Relaxed structures: amorphous SiO2/HfO2 with an oxide layer of 75% Na and 25% Al

Each slab has the added oxide between SiO2 below and HfO2 above. Learned potentials melted, quenched and relaxed it. DFT then relaxed only its middle, for up to 12 steps.

A slab (Al2Hf24Na6O102Si24), relaxed in r2SCAN:
158
Lattice="10.5 0 0 0 10.5 0 0 0 28" pbc="T T F"
O 4.816 9.271 5.122
O 5.303 1.534 5.249
O 2.946 6.941 5.346
O 7.318 10.379 5.334
O 1.127 8.597 5.437
O 5.71 4.229 5.55
Si 5.718 0.02 5.696
O 1.994 0.681 5.766
O 5.503 6.865 5.83
Si 4.252 7.87 5.838
O 0.053 6.23 5.913
O 7.854 5.862 6.048
Si 1.434 7.113 6.032
O 9.991 10.393 6.04
Si 5.011 2.874 6.131
O 3.381 3.003 6.097
O 0.699 2.908 6.206
Si 8.499 0.38 6.346
O 8.59 2.023 6.323
Si 6.28 5.552 6.337
Si 1.025 9.971 6.265
Si 2.096 2.129 6.522
Si 9.253 5.872 6.881
Si 9.8 2.844 7.053
O 5.594 0.103 7.319
O 3.852 8.416 7.305
O 9.397 4.352 7.419
O 5.571 2.79 7.675
O 1.685 7.072 7.651
O 1.512 9.627 7.795
O 8.112 10.235 7.789
O 6.005 5.307 7.938
O 2.183 1.842 8.127
O 9.069 6.907 8.144
Si 2.499 8.381 8.187
O 10.091 1.973 8.39
Si 6.66 10.375 8.501
Si 5.738 3.947 8.814
O 4.121 4.102 9.056
O 6.182 8.952 9.134
Si 1.042 2.123 9.26
O 6.584 0.959 9.669
O 2.893 8.377 9.73
Si 9.067 6.809 9.803
O 1.664 3.521 9.943
O 6.374 3.733 10.281
Si 3.114 4.187 10.28
O 9.175 5.244 10.25
O 0.774 1.145 10.497
O 2.976 5.778 10.548
O 7.673 7.394 10.491
O 10.364 7.558 10.486
Si 6.331 8.314 10.602
Si 3.336 7.295 10.871
O 4.948 7.541 11.086
Si 6.892 0.683 11.243
O 8.431 0.84 11.534
O 3.973 3.502 11.524
O 6.528 9.605 11.615
Al 10.036 1.492 11.733
Si 5.594 3.315 11.694
Si 9.659 4.76 11.742
Na 2.018 10.142 11.689
O 9.868 3.202 11.937
O 5.936 1.752 12.019
Si 0.578 7.229 11.978
O 2.229 7.681 12.023
O 0.522 5.593 12.092
O 8.528 5.277 12.78
O 6.114 4.214 12.921
O 0.003 0.541 13.078
O 10.382 7.989 13.138
Na 8.786 9.539 13.08
Si 7.238 5.107 13.729
O 2.544 0.152 13.774
O 6.615 6.558 14.068
Si 1.083 0.575 14.323
Na 2.689 8.587 14.635
Na 9.805 3.189 14.769
Na 3.257 2.018 14.941
O 1.066 2.018 14.993
O 7.747 4.364 15.08
Na 9.8 7.912 15.204
O 7.787 9.274 15.229
O 0.592 9.859 15.373
Hf 6.44 7.855 15.575
O 4.829 8.877 15.595
O 9.004 6.428 16.769
O 2.992 6.193 16.877
O 6.017 6.169 16.896
O 6.027 0.736 16.976
O 2.792 0.835 17.017
O 9.522 1.028 16.975
O 5.923 3.6 16.999
O 2.52 8.859 17.046
Hf 7.922 10.286 17.012
O 9.78 3.885 17.15
Hf 7.826 4.731 17.081
O 2.449 3.683 17.172
Hf 4.279 9.956 17.29
Hf 4.245 4.681 17.428
Hf 0.784 9.939 17.366
O 6.783 8.63 17.589
O 9.4 8.99 17.577
Al 0.885 4.349 17.754
Hf 2.612 7.343 18.425
Hf 6.044 2.101 18.514
Hf 9.649 7.195 18.494
Hf 2.588 2.061 18.593
Hf 9.541 2.193 18.587
O 7.798 3.265 18.612
O 0.794 5.839 18.739
Hf 5.989 7.195 18.668
O 0.863 8.327 18.746
O 4.368 8.434 18.683
O 4.291 3.197 18.862
O 0.86 0.663 18.995
O 4.37 0.663 19.043
O 7.814 0.702 18.986
O 0.834 3.134 19.017
O 7.807 6.092 19.008
O 4.366 5.879 19.057
O 2.584 1.814 20.676
O 6.08 1.81 20.678
O 9.584 1.809 20.682
O 2.586 7.064 20.684
O 6.081 7.06 20.687
O 9.581 7.06 20.687
O 2.579 4.537 20.879
O 6.08 4.536 20.878
O 9.584 4.533 20.878
O 2.58 9.788 20.882
O 6.082 9.783 20.877
O 9.581 9.784 20.873
Hf 0.83 0.4 21.163
Hf 4.333 0.398 21.164
Hf 7.831 0.399 21.163
Hf 0.831 5.648 21.171
Hf 7.833 5.65 21.169
Hf 4.33 5.65 21.172
Hf 2.581 3.061 22.264
Hf 6.079 3.063 22.262
Hf 9.582 3.063 22.265
Hf 2.581 8.314 22.268
Hf 6.082 8.312 22.269
Hf 9.582 8.316 22.266
O 0.839 1.768 22.637
O 4.333 1.768 22.636
O 7.824 1.771 22.634
O 0.837 7.02 22.64
O 4.332 7.017 22.646
O 7.833 7.02 22.642
O 0.829 4.208 22.697
O 4.327 4.208 22.692
O 7.833 4.21 22.689
O 0.827 9.461 22.691
O 4.333 9.457 22.69
O 7.832 9.461 22.69

A slab (Al2Hf24Na6O102Si24), relaxed in r2SCAN:
158
Lattice="10.5 0 0 0 10.5 0 0 0 28" pbc="T T F"
O 3.835 1.949 5.222
O 5.42 7.312 5.22
O 4.566 9.791 5.304
O 7.179 9.641 5.382
O 4.214 4.76 5.468
O 2.009 0.063 5.655
O 0.617 8.298 5.712
O 9.753 10.49 5.713
O 0.619 5.64 5.848
O 2.869 7.014 5.759
Si 5.799 8.831 5.786
Si 3.579 0.453 5.864
Si 4.319 6.324 5.964
O 7.817 1.751 6.071
Si 3.627 3.347 6.067
Si 8.202 0.136 6.194
O 2.006 3.444 6.245
Si 0.658 9.84 6.21
Si 1.352 7.005 6.308
O 9.778 3.491 6.356
Si 0.667 4.243 6.678
Si 8.435 2.931 7.055
O 3.978 0.544 7.443
O 5.976 8.555 7.379
O 4.425 3.103 7.463
O 7.401 4.099 7.578
O 4.625 6.351 7.566
O 0.725 9.852 7.819
O 8.092 10.269 7.788
O 1.272 7.04 7.941
Si 4.677 1.736 8.302
O 0.771 4.534 8.276
O 8.822 2.155 8.422
Si 5.634 7.336 8.392
O 6.238 1.427 8.625
Si 7.788 0.97 8.837
O 6.863 6.361 8.842
Si 7.417 4.886 9
Si 1.448 5.826 9
O 8.984 5.012 9.314
Si 0.872 9.31 9.391
O 2.976 5.908 9.476
O 3.945 1.747 9.732
O 4.797 7.821 9.7
O 9.972 8.505 9.706
O 2.253 8.511 9.776
O 6.638 4.247 10.241
Si 3.322 7.341 10.216
O 7.929 0.751 10.388
Na 0.358 2.408 10.42
O 0.639 6.049 10.351
O 0.908 0.027 10.554
Si 9.709 5.405 10.689
Si 9.339 8.167 11.194
Si 3.8 2.195 11.274
O 2.392 3.005 11.444
O 8.905 6.621 11.4
O 9.884 4.119 11.597
O 8.034 9.02 11.575
O 5.101 3.052 11.81
Si 6.121 4.306 11.797
O 3.201 7.051 11.79
Si 8.007 0.14 11.903
Si 0.407 10.238 12.143
O 5.269 5.621 12.219
O 0.038 8.648 12.185
O 9.553 0.617 12.281
O 3.644 1.185 12.515
O 7.347 4.138 12.825
O 6.933 0.47 12.98
Si 3.874 6.068 12.981
Na 3.521 9.445 13.278
O 1.358 0.034 13.412
Hf 2.429 2.799 13.518
Hf 9.243 4.358 13.515
O 3.14 4.694 13.529
O 0.438 3.06 13.864
Na 5.609 1.917 13.977
O 3.986 7.163 14.138
O 9.912 6.035 14.177
Na 6.718 9.207 14.445
O 0.721 8.229 14.932
Al 0.723 9.942 15.029
O 3.301 1.893 15.091
Si 9.94 7.294 15.199
O 8.514 8.072 15.173
O 9.807 0.416 15.255
O 8.767 3.657 15.316
O 3.925 9.493 15.578
Hf 10.21 2.261 15.658
Al 3.318 0.507 16.236
Hf 3.595 7.497 16.152
O 4.849 6.049 16.415
Na 3.146 4.289 16.514
O 1.62 10.34 16.539
O 1.282 2.862 16.65
O 6.594 2.78 16.831
O 2.084 6.335 16.76
O 9.937 6.886 16.81
O 6.669 9.386 16.766
Na 7.945 0.684 17.079
O 7.347 6.036 17.143
Hf 8.068 8 17.217
Hf 8.066 4.14 17.298
O 9.335 2.293 17.514
O 4.308 0.841 17.706
O 9.372 9.401 17.899
O 4.365 7.958 18.067
O 9.809 4.664 18.235
Hf 0.797 6.141 18.236
Hf 5.532 6.003 18.27
Hf 5.454 2.562 18.414
O 4.455 4.282 18.352
Hf 5.518 9.64 18.379
Hf 0.685 9.756 18.394
Hf 0.513 2.922 18.502
O 1.731 4.474 18.94
O 1.439 7.996 18.886
O 6.859 7.964 18.916
O 6.638 0.866 18.956
O 1.36 1.051 18.951
O 6.905 4.289 18.951
O 0.365 2.69 20.567
O 5.611 2.706 20.566
O 0.369 6.193 20.569
O 5.614 6.196 20.566
O 0.362 9.699 20.562
O 5.613 9.693 20.559
O 2.89 2.7 20.765
O 8.139 2.699 20.761
O 2.893 6.197 20.762
O 8.145 6.194 20.755
O 2.89 9.698 20.754
O 8.136 9.695 20.765
Hf 1.774 0.947 21.048
Hf 7.027 0.948 21.047
Hf 1.777 7.948 21.046
Hf 7.026 7.943 21.047
Hf 1.777 4.448 21.053
Hf 7.023 4.448 21.051
Hf 9.611 2.695 22.149
Hf 9.61 6.194 22.149
Hf 4.36 9.697 22.142
Hf 9.613 9.694 22.147
Hf 4.361 2.699 22.152
Hf 4.362 6.198 22.151
O 0.404 0.943 22.521
O 5.653 0.949 22.514
O 0.404 4.443 22.523
O 5.654 4.45 22.526
O 0.404 7.95 22.515
O 5.654 7.948 22.518
O 3.213 0.946 22.573
O 8.464 0.948 22.575
O 8.463 4.448 22.577
O 3.213 4.451 22.583
O 8.464 7.94 22.575
O 3.213 7.951 22.573

A slab (Al2Hf24Na6O102Si24), relaxed in r2SCAN:
158
Lattice="10.5 0 0 0 10.5 0 0 0 28" pbc="T T F"
O 3.696 0.195 5.316
O 1.957 2.213 5.353
O 0.95 10.071 5.402
O 6.264 9.827 5.516
O 7.103 7.134 5.689
O 8.821 9.131 5.699
Si 2.177 0.62 5.776
O 6.562 4.452 5.784
O 9.173 5.46 5.779
O 1.336 4.87 5.87
O 0.394 7.495 6.031
O 3.919 3.954 6.128
Si 7.304 8.705 6.144
Si 5.102 0.3 6.172
Si 2.313 3.588 6.22
Si 7.601 5.665 6.226
Si 10.387 9.056 6.187
O 5.554 1.892 6.292
Si 0.138 5.901 6.38
Si 5.445 3.518 6.586
O 2.238 0.575 7.384
O 10.259 9.547 7.729
O 4.855 10.169 7.656
O 2.057 3.175 7.767
O 7.612 5.646 7.848
O 6.982 8.707 7.757
O 0.058 5.784 7.995
O 5.776 3.847 8.176
Si 1.889 1.726 8.452
Si 5.565 8.991 8.522
O 4.657 7.613 8.561
O 0.335 1.472 8.848
Si 6.919 4.729 8.98
Si 10.296 10.442 9.058
O 2.134 6.342 9.348
Si 0.564 5.857 9.51
O 8.039 3.711 9.57
Si 3.482 7.245 9.702
O 8.912 0.214 9.869
O 2.614 1.708 9.874
O 6.093 9.594 9.901
O 6.46 5.745 10.109
O 3.076 8.743 10.142
O 0.068 4.441 10.234
O 0.778 9.827 10.251
O 5.051 1.477 10.425
O 3.917 3.911 10.536
O 10.246 6.866 10.514
Si 9.092 3.948 10.779
Si 3.745 2.318 10.895
Si 5.864 0.237 11.001
O 4.084 6.475 10.979
Si 1.954 9.213 11.221
Si 8.769 0.931 11.335
O 9.373 2.47 11.429
O 7.191 0.939 11.629
Si 4.105 5.019 11.695
Si 6.788 5.743 11.697
O 8.272 4.988 11.808
O 1.5 7.867 12.023
Na 1.216 1.599 12.094
Si 0.114 7.058 12.104
O 6.603 7.259 12.218
O 5.24 9.853 12.19
O 3.349 2.201 12.398
O 5.593 4.867 12.37
O 2.533 10.13 12.392
O 9.5 0.161 12.546
O 2.964 5.021 12.838
O 0.432 5.652 12.925
O 9.529 7.828 12.992
Si 5.869 8.532 12.974
Al 8.855 9.345 13.57
O 4.492 8.154 13.732
O 7.121 9.195 13.722
Si 1.643 4.899 13.762
Al 3.369 9.605 13.941
O 1.282 3.44 14.392
Na 6.552 0.804 14.543
Na 3.638 2.527 14.497
Na 4.032 6.371 14.843
O 1.869 9.478 14.886
Na 0.198 1.045 15.015
Na 10.162 6.805 14.953
O 4.822 4.336 15.09
O 4.471 10.42 15.137
O 1.872 5.691 15.173
O 9.162 9.87 15.184
Hf 1.393 4.172 16.533
O 6.833 0.162 16.691
O 6.978 2.841 16.741
O 10.236 2.852 16.747
O 10.112 5.358 16.67
O 3.457 8.025 16.723
O 3.209 3.133 16.845
Hf 5.335 4.123 16.842
O 7.008 5.42 16.758
O 10.299 8.031 16.796
O 6.791 8.213 16.829
Hf 1.604 9.181 16.78
Hf 5.008 9.592 16.936
Hf 8.544 9.447 17.032
O 0.24 0.1 17.251
Hf 8.552 4.222 17.261
O 2.933 0.055 17.447
O 1.759 5.58 18.022
O 4.899 5.691 18.085
Hf 6.832 1.484 18.28
Hf 3.411 1.756 18.348
Hf 10.339 6.726 18.302
Hf 6.801 6.837 18.272
O 5.101 0.445 18.45
Hf 10.241 1.616 18.37
Hf 3.338 6.899 18.379
O 8.554 0.387 18.501
O 5.136 2.917 18.748
O 8.595 5.607 18.705
O 8.595 8.11 18.747
O 1.535 2.587 18.805
O 8.573 2.897 18.827
O 1.568 8.093 18.775
O 5.074 8.153 18.816
O 3.324 1.698 20.459
O 6.828 1.698 20.459
O 10.327 1.697 20.46
O 3.331 6.949 20.459
O 6.833 6.948 20.456
O 10.328 6.947 20.458
O 3.332 4.225 20.659
O 6.834 4.226 20.656
O 10.332 4.226 20.657
O 3.331 9.477 20.654
O 6.83 9.476 20.651
O 10.331 9.475 20.654
Hf 1.58 3.114 20.945
Hf 5.084 3.115 20.944
Hf 8.581 3.113 20.945
Hf 1.581 8.364 20.941
Hf 5.08 8.364 20.939
Hf 8.581 8.364 20.938
Hf 6.829 0.448 22.043
Hf 10.329 0.45 22.044
Hf 3.33 0.451 22.044
Hf 3.332 5.699 22.046
Hf 6.834 5.703 22.044
Hf 10.331 5.699 22.046
O 1.578 1.745 22.418
O 5.078 1.746 22.416
O 8.579 1.746 22.42
O 1.582 6.995 22.414
O 5.084 6.996 22.413
O 8.581 6.999 22.417
O 1.581 4.553 22.473
O 5.085 4.556 22.47
O 8.582 4.557 22.47
O 1.58 9.805 22.466
O 5.081 9.804 22.467
O 8.578 9.805 22.463

A slab (Al2Hf24Na6O102Si24), relaxed in r2SCAN:
158
Lattice="10.5 0 0 0 10.5 0 0 0 28" pbc="T T F"
O 6.327 1.685 5.237
O 8.274 3.358 5.156
O 5.627 4.313 5.471
O 10.084 5.055 5.565
O 4.597 10.316 5.597
O 1.891 0.118 5.696
Si 6.782 3.162 5.728
O 0.167 2.249 5.87
Si 9.652 3.538 6.012
O 1.067 7.062 6.018
O 9.02 7.674 6.037
O 9.786 10.264 5.997
O 7.184 9.766 6.099
Si 5.993 0.391 6.165
O 3.271 8.268 6.237
O 3.303 5.57 6.312
Si 3.222 9.884 6.317
Si 0.534 0.724 6.4
Si 10.114 6.482 6.375
Si 8.67 9.215 6.528
Si 4.653 4.762 6.737
Si 2.508 6.942 6.729
O 6.888 3.154 7.356
O 4.352 3.371 7.573
O 9.363 3.619 7.595
O 5.704 0.952 7.689
O 5.41 5.811 7.703
O 3.261 10.345 7.869
O 0.81 0.624 8.029
O 9.987 6.098 7.967
O 8.748 9.251 8.149
Si 5.638 2.513 8.162
O 2.224 7.022 8.322
Si 9.175 4.836 8.634
O 6.569 7.898 8.647
Si 2.168 0.381 8.919
Na 9.161 0.954 8.901
O 7.698 5.417 8.898
Si 6.348 6.304 8.903
Si 7.888 8.673 9.492
O 2.495 1.79 9.595
O 5.527 2.526 9.744
Si 2.26 7.937 9.688
O 1.677 9.501 9.724
O 9.804 4.231 10.009
O 3.796 8.236 10.04
O 5.735 5.821 10.308
O 7.683 10.189 10.294
O 8.653 7.675 10.395
O 4.729 0.081 10.575
O 2.61 4.412 10.636
O 1.642 6.924 10.829
Si 2.432 2.818 10.878
Si 5.09 1.604 11.023
O 8.95 1.862 10.972
Si 4.544 9.088 11.196
Si 9.834 3.227 11.333
O 0.924 2.617 11.473
O 5.84 8.135 11.455
Si 7.857 0.743 11.579
Si 2.489 5.733 11.63
O 3.756 2.29 11.712
Na 9.725 6.326 11.697
Si 5.501 6.533 11.722
O 6.45 1.545 11.864
O 3.916 6.359 11.998
O 9.481 4.029 12.628
O 3.807 9.268 12.637
O 8.261 0.193 13.018
O 1.793 5.324 13.011
O 6.222 5.796 12.981
Na 0.733 3.099 13.754
O 5.676 7.968 13.997
Si 4.677 9.207 14.054
O 5.463 0.096 14.185
Al 7.19 0.203 14.492
Si 5.725 6.418 14.455
Na 9.053 4.94 14.908
O 4.259 5.952 14.947
Na 9.951 10.274 14.893
Hf 2.146 5.773 15.021
O 0.93 7.318 15.088
O 3.718 8.937 15.307
O 7.755 9.253 15.292
Na 2.76 0.47 15.42
O 0.844 1.591 15.392
O 7.551 1.629 15.458
O 0.801 4.441 15.541
O 6.908 6.338 15.556
Hf 7.755 7.871 16.679
O 9.374 6.496 16.757
Hf 0.929 2.811 16.868
O 2.828 4.003 16.923
O 5.718 3.869 17.03
O 2.445 6.654 16.958
Hf 0.563 7.678 17.046
O 9.583 9.096 16.976
Hf 7.349 2.562 17.14
O 9.222 3.565 17.054
O 2.112 9.245 17.136
Hf 3.888 8.145 17.192
O 5.855 8.719 17.183
O 2.812 1.626 17.531
Al 4.187 2.848 17.56
O 5.41 1.472 17.682
O 0.353 1.127 18.203
O 7.799 0.991 18.305
Hf 9.318 5.151 18.38
O 7.507 6.345 18.358
Hf 2.418 5.238 18.516
O 4.335 6.479 18.471
Hf 6.039 10.266 18.519
Hf 2.098 0.076 18.585
Hf 5.918 5.206 18.569
O 0.595 6.329 18.605
Hf 9.403 10.285 18.572
O 0.772 3.868 18.879
O 4.055 9.461 18.877
O 7.574 3.852 19.021
O 7.695 9.064 18.987
O 4.12 3.836 19.079
O 0.594 9.137 19.099
O 2.383 10.298 20.649
O 9.375 10.302 20.65
O 2.383 5.049 20.653
O 5.885 5.053 20.655
O 9.376 5.053 20.655
O 5.884 10.301 20.65
O 2.386 2.522 20.844
O 5.888 2.525 20.85
O 9.386 2.526 20.848
O 2.386 7.772 20.846
O 9.385 7.775 20.848
O 5.886 7.774 20.85
Hf 0.636 3.638 21.136
Hf 4.136 3.638 21.136
Hf 7.636 3.642 21.139
Hf 0.636 8.886 21.132
Hf 4.138 8.887 21.133
Hf 7.635 8.892 21.136
Hf 2.386 1.05 22.232
Hf 5.887 1.052 22.235
Hf 9.385 1.053 22.234
Hf 2.386 6.301 22.236
Hf 5.887 6.302 22.24
Hf 9.384 6.303 22.239
O 0.635 5.007 22.607
O 4.136 5.007 22.609
O 7.634 5.009 22.617
O 0.633 10.257 22.601
O 4.135 10.256 22.604
O 7.634 10.258 22.612
O 0.637 2.198 22.661
O 4.135 2.197 22.662
O 7.637 2.199 22.662
O 0.637 7.449 22.662
O 4.135 7.449 22.663
O 7.637 7.451 22.664

A slab (Al2Hf24Na6O102Si24), relaxed in r2SCAN:
158
Lattice="10.5 0 0 0 10.5 0 0 0 29" pbc="T T F"
O 10.432 10.447 5.447
O 2.629 0.649 5.548
O 0.204 5.222 5.545
O 7.85 9.579 5.571
O 0.784 2.546 5.726
O 2.8 4.302 5.665
O 8.093 5.905 5.736
O 5.471 4.987 5.777
O 6.049 7.687 5.93
O 9.876 7.841 5.899
O 5.212 10.276 5.944
Si 1.084 0.961 6.029
Si 1.238 4.073 6.126
Si 9.383 9.387 6.14
Si 6.55 6.152 6.243
Si 9.622 6.257 6.246
O 4.524 2.376 6.261
Si 6.425 9.243 6.328
Si 4.026 0.804 6.417
Si 4.257 4.004 6.36
O 1.032 0.646 7.616
O 1.184 4.244 7.738
O 9.28 9.691 7.745
O 6.723 6.075 7.838
O 3.598 0.367 7.95
O 4.113 4.438 7.917
O 9.85 6.064 7.864
O 6.734 9.429 7.93
Si 2.177 0.593 8.739
Si 8.024 10.09 8.694
O 7.815 1.216 8.784
Si 0.467 5.274 8.758
O 5.628 2.714 9.064
O 1.68 6.124 9.338
Si 4.693 4.008 9.355
Si 6.62 6.271 9.42
O 1.564 9.822 9.547
O 2.355 1.733 9.837
Si 6.968 2.164 9.828
O 10.178 4.562 9.963
O 5.553 5.229 9.985
O 3.462 7.755 9.971
O 8.044 6.038 10.083
O 6.076 7.697 10.073
O 8.192 9.276 10.075
O 7.902 3.388 10.371
O 3.631 3.797 10.487
Si 2.153 6.956 10.596
Si 8.758 4.725 10.706
Si 4.749 8.107 10.8
Si 1.032 9.558 11.045
O 6.524 1.267 11.081
O 0.968 7.933 11.057
Si 2.725 2.638 11.186
Si 8.653 9.162 11.637
O 10.05 10.039 11.554
O 1.49 3.288 11.854
O 2.703 6.26 11.939
O 2.058 10.215 12.048
Na 10.325 2.003 12.077
O 4.606 8.846 12.149
O 3.729 1.864 12.246
O 8.931 5.052 12.284
O 8.988 7.714 12.296
O 7.46 9.801 12.51
Si 7.014 0.883 12.6
O 8.321 1.669 13.008
Al 3.187 9.435 13.093
Si 9.361 6.371 13.174
O 0.496 6.231 13.428
Si 2.101 6.605 13.449
O 5.814 1.203 13.627
O 2.208 8.178 13.746
Si 4.207 1.511 13.781
Na 1.97 3.604 13.999
O 3.535 0.108 14.294
O 0.23 2.224 14.281
O 2.948 5.821 14.538
Al 9.152 1.669 14.6
O 8.793 6.389 14.663
O 3.844 2.679 14.804
Na 1.209 0.408 14.866
Na 6.146 3.89 14.968
Na 0.018 8.279 15.067
Na 10.211 4.309 15.164
O 9.217 0.026 15.357
O 8.323 2.966 15.421
O 6.047 6.336 15.428
Hf 4.277 6.395 16.064
O 1.646 4.093 16.589
O 4.369 8.375 16.586
O 1.65 8.761 16.608
O 4.404 4.465 16.703
Hf 7.913 6.471 16.66
O 1.938 1.104 16.834
O 7.056 8.384 16.759
O 4.534 1.101 16.861
Hf 3.274 2.819 16.938
O 6.972 4.655 17.018
O 9.509 7.874 17.09
Hf 8.37 9.883 17.055
O 7.388 1.192 17.155
Hf 3.318 9.962 17.177
O 9.463 5.039 17.292
Hf 8.244 3.136 17.379
Hf 0.671 4.544 18.228
O 4.673 6.446 18.174
Hf 0.633 8.277 18.19
O 9.979 2.672 18.259
Hf 5.75 8.168 18.344
O 9.945 10.131 18.29
Hf 0.752 1.161 18.44
Hf 5.809 1.222 18.486
Hf 5.593 4.588 18.49
O 4.482 2.869 18.658
O 1.417 6.429 18.678
O 4.637 9.894 18.709
O 1.961 2.869 18.835
O 7.282 6.594 18.78
O 6.96 2.965 18.94
O 1.965 9.897 18.879
O 7.161 9.914 18.885
O 5.892 8.143 20.401
O 0.687 1.098 20.534
O 0.691 4.633 20.451
O 5.832 4.967 20.481
O 0.627 8.159 20.501
O 5.985 1.208 20.645
O 3.251 4.712 20.647
O 3.173 8.173 20.588
O 3.19 1.055 20.733
Hf 2.35 2.919 20.875
O 8.445 4.412 20.937
Hf 2.144 6.374 20.893
Hf 7.177 9.868 20.881
Hf 2.062 9.87 20.958
Hf 7.386 6.238 21.064
O 8.421 8.264 21.108
O 8.496 0.78 21.533
Hf 7.298 2.717 22.023
Hf 4.66 8.146 22.002
Hf 10.024 4.598 22.121
Hf 4.78 4.847 22.156
Hf 10.082 7.939 22.159
Hf 4.712 0.96 22.255
Hf 10.257 1.26 22.254
O 3.937 2.924 22.325
O 1.021 2.923 22.401
O 6.009 6.676 22.438
O 0.83 6.35 22.463
O 3.517 6.464 22.492
O 5.956 9.683 22.451
O 8.89 6.29 22.582
O 0.429 9.835 22.607
O 3.406 9.807 22.564
O 6.469 4.203 22.942
O 9.108 2.87 22.963
O 6.238 1.65 23.263

A slab (Al2Hf24Na6O102Si24), relaxed in r2SCAN:
158
Lattice="10.5 0 0 0 10.5 0 0 0 28" pbc="T T F"
O 8.019 7.15 5.06
O 6.321 9.27 5.166
O 5.318 6.712 5.312
O 8.17 0.663 5.516
O 4.869 4.063 5.453
Si 6.573 7.713 5.639
O 5.598 1.404 5.688
O 0.346 6.641 5.708
O 3.066 2.214 5.866
Si 6.651 0.181 5.953
O 2.818 5.676 5.959
O 0.367 1.914 6.104
Si 4.449 5.534 6.053
Si 9.285 6.987 6.099
Si 4.62 2.615 6.186
O 8.524 3.012 6.285
Si 9.27 1.555 6.381
O 1.88 10.378 6.431
Si 1.857 1.486 6.663
Si 1.638 6.504 6.71
O 9.398 8.479 6.751
O 8.886 5.684 6.981
O 2.342 7.92 7.029
O 6.735 7.722 7.258
Si 8.494 4.187 7.398
O 4.791 5.529 7.648
O 6.513 10.289 7.551
O 9.37 0.597 7.704
Si 1.972 9.331 7.664
O 4.869 2.918 7.787
Si 9.541 9.507 8.007
O 7.057 4.287 8.098
O 1.124 5.967 8.176
O 2.27 1.735 8.251
O 9.59 3.572 8.426
Si 5.484 4.293 8.443
Si 6.81 8.898 8.368
O 0.569 9.319 8.501
O 3.149 9.835 8.656
O 8.333 8.994 8.96
Si 3.102 0.826 9.331
O 5.76 8.967 9.586
O 4.66 1.001 9.73
Si 0.704 6.047 9.805
Si 9.8 3.406 10.013
O 5.578 4.418 10.066
O 0.453 4.51 10.303
Si 5.684 10.445 10.411
O 8.287 3.751 10.457
O 2.055 6.62 10.483
O 9.868 6.818 10.475
O 7.137 0.58 10.64
O 2.351 1.101 10.723
O 10.373 2.009 10.654
Si 6.989 4.578 10.922
O 7.322 6.182 10.996
Na 5.272 7.543 11.447
Si 1.143 1.635 11.639
Si 8.659 7.013 11.642
O 8.219 8.56 11.912
O 5.378 9.943 11.925
Si 2.256 6.78 12.114
O 6.765 3.861 12.365
O 1.841 8.348 12.37
O 1.519 3.013 12.457
Hf 7.353 10.29 12.522
O 1.004 0.438 12.749
O 9.557 3.749 12.722
O 1.12 5.72 12.683
O 3.696 6.462 12.687
O 8.135 1.581 13.114
Si 0.58 4.243 13.065
O 8.837 6.328 13.104
Si 8.067 3.178 13.169
Si 1.683 9.553 13.446
Na 4.19 3.378 13.454
O 3.104 9.819 14.212
O 6.458 9.921 14.309
O 0.489 9.088 14.431
O 7.793 3.87 14.624
O 0.695 4.239 14.666
O 5.623 2.057 14.841
Na 4.057 7.46 14.757
Na 0.517 1.56 14.93
Hf 8.231 5.943 15.026
O 2.924 1.976 15.061
O 6.781 7.215 15.136
Hf 4.596 0.425 15.205
Al 6.892 8.897 15.697
Al 0.957 5.529 15.823
O 9.975 6.529 15.875
O 2.079 6.878 16.156
Hf 6.607 3.122 16.29
Hf 10.409 8.71 16.265
O 8.476 8.923 16.493
O 5.471 9.497 16.582
O 0.571 0.09 16.681
O 7.771 1.528 16.674
O 4.679 3.819 16.737
Hf 3.038 2.735 16.803
O 7.695 4.939 16.772
O 1.524 4.402 17.053
O 4.133 1.003 17.152
Hf 2.308 7.163 18.127
O 0.808 8.506 18.144
O 1.674 2.191 18.318
O 3.907 8.153 18.292
O 6.81 3.114 18.468
Hf 4.675 10.004 18.525
Hf 1.046 0.156 18.578
Hf 8.053 1.499 18.583
O 9.485 3.066 18.685
Na 4.795 4.824 18.749
Hf 8.058 4.735 18.757
Hf 0.781 3.972 18.893
Na 8.026 8.188 19.113
O 6.449 0.288 19.178
O 2.557 5.53 19.213
O 9.928 5.578 19.174
O 2.933 0.121 19.289
O 9.716 0.428 19.254
O 6.63 5.926 19.304
O 1.118 4.32 20.918
O 4.613 4.322 20.92
O 8.123 4.324 20.92
O 1.113 9.571 20.912
O 4.623 9.572 20.913
O 8.117 9.574 20.913
O 1.122 1.6 21.101
O 4.616 1.6 21.106
O 8.119 1.599 21.106
O 1.119 6.846 21.11
O 4.618 6.848 21.108
O 8.116 6.849 21.108
Hf 2.868 0.482 21.392
Hf 6.367 0.483 21.394
Hf 9.87 0.48 21.393
Hf 2.868 5.729 21.403
Hf 6.367 5.732 21.4
Hf 9.867 5.73 21.403
Hf 1.12 3.064 22.499
Hf 4.617 3.065 22.501
Hf 8.121 3.065 22.499
Hf 1.118 8.315 22.497
Hf 4.619 8.317 22.497
Hf 8.118 8.32 22.498
O 2.868 1.912 22.926
O 6.367 1.918 22.922
O 9.871 1.915 22.919
O 2.863 4.356 22.876
O 6.368 4.358 22.871
O 9.872 4.358 22.877
O 2.87 7.166 22.929
O 6.366 7.169 22.926
O 9.866 7.168 22.925
O 2.865 9.606 22.859
O 6.37 9.612 22.869
O 9.867 9.61 22.868
